Relaxed structures from a DFT study of CH3NCCH adsorbed on Al-terminated RuAl(100)

They can include metastable forms and reference structures, such as a clean host or a free molecule. Learned potentials proposed many of the starting structures, and made any amorphous part.

A slab (Al48C3H4NRu36), relaxed in rev-vdW-DF2 with the first 48 atoms held:
92
Lattice="10.7907 0 0 -4.1503 9.9606 0 0 0 25" pbc="T T F"
Al 0 0 6
Al 4.15 0.83 6
Al 8.3 1.66 6
Al 1.66 2.49 6
Al 5.81 3.32 6
Al -0.83 4.15 6
Al 3.32 4.98 6
Al 7.471 5.81 6
Al 0.83 6.64 6
Al 4.98 7.471 6
Al -1.66 8.3 6
Al 2.49 9.131 6
Ru 2.075 0.415 7.496
Ru 6.225 1.245 7.496
Ru -0.415 2.075 7.496
Ru 3.735 2.905 7.496
Ru 7.886 3.735 7.496
Ru 1.245 4.565 7.496
Ru 5.395 5.395 7.496
Ru -1.245 6.225 7.496
Ru 2.905 7.056 7.496
Ru 7.055 7.886 7.496
Ru 0.415 8.716 7.496
Ru 4.565 9.546 7.496
Al 0 0 8.993
Al 4.15 0.83 8.993
Al 8.3 1.66 8.993
Al 1.66 2.49 8.993
Al 5.81 3.32 8.993
Al -0.83 4.15 8.993
Al 3.32 4.98 8.993
Al 7.471 5.81 8.993
Al 0.83 6.64 8.993
Al 4.98 7.471 8.993
Al -1.66 8.3 8.993
Al 2.49 9.131 8.993
Ru 2.075 0.415 10.489
Ru 6.225 1.245 10.489
Ru -0.415 2.075 10.489
Ru 3.735 2.905 10.489
Ru 7.886 3.735 10.489
Ru 1.245 4.565 10.489
Ru 5.395 5.395 10.489
Ru -1.245 6.225 10.489
Ru 2.905 7.056 10.489
Ru 7.055 7.886 10.489
Ru 0.415 8.716 10.489
Ru 4.565 9.546 10.489
Al 8.334 1.651 11.947
Al 5.789 3.347 11.947
Al -0.811 4.125 11.945
Al 7.44 5.818 11.945
Al 4.124 0.819 11.995
Al 1.678 2.477 11.986
Al 3.307 4.991 11.987
Al 0.852 6.653 11.986
Al 4.962 7.481 11.986
Al -1.657 8.326 11.987
Al 2.49 9.102 11.994
Al -4.135 9.953 11.988
Ru 6.245 1.274 13.401
Ru -1.267 6.192 13.411
Ru -0.399 2.068 13.513
Ru 7.883 3.732 13.48
Ru 1.24 4.561 13.549
Ru 5.383 5.408 13.512
Ru 7.053 7.879 13.549
Ru 2.118 0.386 13.617
Ru 3.747 2.9 13.564
Ru 2.862 7.083 13.617
Ru 0.418 8.72 13.593
Ru 4.556 9.555 13.563
Al 0.015 0.003 14.805
Al 8.304 1.683 14.76
Al 1.666 2.472 14.808
Al 5.831 3.332 14.76
Al -0.85 4.147 14.762
Al 3.316 4.996 14.806
Al 7.474 5.791 14.762
Al 4.961 7.469 14.808
Al 4.272 0.902 14.941
Al 0.717 6.574 14.871
Al -1.679 8.17 14.872
Al 2.511 9.27 14.941
C 0.439 8.75 15.748
N -0.275 7.679 16.309
C 1.12 9.77 16.427
H 1.126 9.78 17.528
C -0.359 7.548 17.766
H -0.957 6.654 17.996
H 0.64 7.434 18.217
H -0.844 8.427 18.221

A slab (Al48C3H4NRu36), relaxed in rev-vdW-DF2 with the first 48 atoms held:
92
Lattice="10.7907 0 0 -4.1503 9.9606 0 0 0 25" pbc="T T F"
Al 0 0 6
Al 4.15 0.83 6
Al 8.3 1.66 6
Al 1.66 2.49 6
Al 5.81 3.32 6
Al -0.83 4.15 6
Al 3.32 4.98 6
Al 7.471 5.81 6
Al 0.83 6.64 6
Al 4.98 7.471 6
Al -1.66 8.3 6
Al 2.49 9.131 6
Ru 2.075 0.415 7.496
Ru 6.225 1.245 7.496
Ru -0.415 2.075 7.496
Ru 3.735 2.905 7.496
Ru 7.886 3.735 7.496
Ru 1.245 4.565 7.496
Ru 5.395 5.395 7.496
Ru -1.245 6.225 7.496
Ru 2.905 7.056 7.496
Ru 7.055 7.886 7.496
Ru 0.415 8.716 7.496
Ru 4.565 9.546 7.496
Al 0 0 8.993
Al 4.15 0.83 8.993
Al 8.3 1.66 8.993
Al 1.66 2.49 8.993
Al 5.81 3.32 8.993
Al -0.83 4.15 8.993
Al 3.32 4.98 8.993
Al 7.471 5.81 8.993
Al 0.83 6.64 8.993
Al 4.98 7.471 8.993
Al -1.66 8.3 8.993
Al 2.49 9.131 8.993
Ru 2.075 0.415 10.489
Ru 6.225 1.245 10.489
Ru -0.415 2.075 10.489
Ru 3.735 2.905 10.489
Ru 7.886 3.735 10.489
Ru 1.245 4.565 10.489
Ru 5.395 5.395 10.489
Ru -1.245 6.225 10.489
Ru 2.905 7.056 10.489
Ru 7.055 7.886 10.489
Ru 0.415 8.716 10.489
Ru 4.565 9.546 10.489
Al 10.789 0 11.989
Al 4.141 0.822 11.973
Al 8.303 1.658 11.969
Al 1.657 2.478 11.971
Al 5.811 3.318 11.962
Al -0.83 4.151 11.973
Al 3.318 4.982 11.961
Al 7.476 5.825 11.973
Al 0.827 6.643 11.971
Al 4.992 7.479 11.973
Al -1.658 8.296 11.989
Al 2.489 9.13 11.972
Ru 2.06 0.386 13.541
Ru 6.218 1.247 13.521
Ru -0.416 2.061 13.541
Ru 3.737 2.909 13.516
Ru 7.882 3.738 13.516
Ru 1.25 4.561 13.517
Ru 5.391 5.393 13.513
Ru 2.914 7.054 13.522
Ru 0.41 8.711 13.54
Ru 4.572 9.551 13.534
Ru -1.242 6.238 13.551
Ru 7.07 7.917 13.556
Al 4.129 0.827 14.781
Al 8.293 1.662 14.789
Al 1.666 2.471 14.772
Al 5.811 3.32 14.792
Al -0.829 4.145 14.78
Al 3.319 4.98 14.793
Al 7.459 5.823 14.766
Al 0.842 6.637 14.791
Al 5 7.477 14.784
Al 2.493 9.132 14.785
Al 10.757 0.008 14.985
Al -1.634 8.301 14.96
N -1.996 8.334 16.975
C 0.359 0.142 17.066
C -2.871 9.228 17.221
H -1.136 6.488 17.498
H 0.19 1.064 17.616
H 7.867 6.501 17.576
C -2.009 7.092 17.772
H -1.969 7.329 18.844

A slab (Al48C3H4NRu36), relaxed in rev-vdW-DF2 with the first 48 atoms held:
92
Lattice="10.7907 0 0 -4.1503 9.9606 0 0 0 25" pbc="T T F"
Al 0 0 6
Al 4.15 0.83 6
Al 8.3 1.66 6
Al 1.66 2.49 6
Al 5.81 3.32 6
Al -0.83 4.15 6
Al 3.32 4.98 6
Al 7.471 5.81 6
Al 0.83 6.64 6
Al 4.98 7.471 6
Al -1.66 8.3 6
Al 2.49 9.131 6
Ru 2.075 0.415 7.496
Ru 6.225 1.245 7.496
Ru -0.415 2.075 7.496
Ru 3.735 2.905 7.496
Ru 7.886 3.735 7.496
Ru 1.245 4.565 7.496
Ru 5.395 5.395 7.496
Ru -1.245 6.225 7.496
Ru 2.905 7.056 7.496
Ru 7.055 7.886 7.496
Ru 0.415 8.716 7.496
Ru 4.565 9.546 7.496
Al 0 0 8.993
Al 4.15 0.83 8.993
Al 8.3 1.66 8.993
Al 1.66 2.49 8.993
Al 5.81 3.32 8.993
Al -0.83 4.15 8.993
Al 3.32 4.98 8.993
Al 7.471 5.81 8.993
Al 0.83 6.64 8.993
Al 4.98 7.471 8.993
Al -1.66 8.3 8.993
Al 2.49 9.131 8.993
Ru 2.075 0.415 10.489
Ru 6.225 1.245 10.489
Ru -0.415 2.075 10.489
Ru 3.735 2.905 10.489
Ru 7.886 3.735 10.489
Ru 1.245 4.565 10.489
Ru 5.395 5.395 10.489
Ru -1.245 6.225 10.489
Ru 2.905 7.056 10.489
Ru 7.055 7.886 10.489
Ru 0.415 8.716 10.489
Ru 4.565 9.546 10.489
Al 7.501 5.804 11.948
Al 10.776 0.005 11.95
Al 4.161 0.845 11.978
Al 8.282 1.669 11.974
Al 1.673 2.506 11.995
Al 5.788 3.295 12.005
Al -0.821 4.151 11.981
Al 3.303 4.962 11.996
Al 0.845 6.629 11.977
Al 4.961 7.492 11.951
Al -1.65 8.292 11.952
Al 2.485 9.134 11.981
Ru 5.414 5.417 13.412
Ru 2.061 0.396 13.469
Ru -0.433 2.071 13.519
Ru -1.233 6.234 13.516
Ru 7.055 7.883 13.486
Ru 0.421 8.697 13.52
Ru 4.556 9.553 13.512
Ru 6.206 1.274 13.582
Ru 7.87 3.746 13.552
Ru 1.278 4.555 13.573
Ru 2.917 7.043 13.568
Ru 3.705 2.894 13.65
Al 4.117 0.771 14.791
Al 8.29 1.664 14.804
Al -0.819 4.157 14.784
Al 7.473 5.831 14.761
Al 0.836 6.612 14.812
Al 5.005 7.472 14.766
Al -1.669 8.314 14.774
Al 2.49 9.146 14.794
Al 6.636 9.947 14.763
Al 1.548 2.402 14.898
Al 3.461 5.028 14.932
Al 5.844 3.438 14.973
C 3.6 2.984 15.889
N 2.543 2.368 16.504
C 4.559 3.842 16.463
H 4.568 4.009 17.552
C 2.291 2.599 17.915
H 2.027 3.656 18.113
H 1.454 1.964 18.238
H 3.176 2.357 18.525
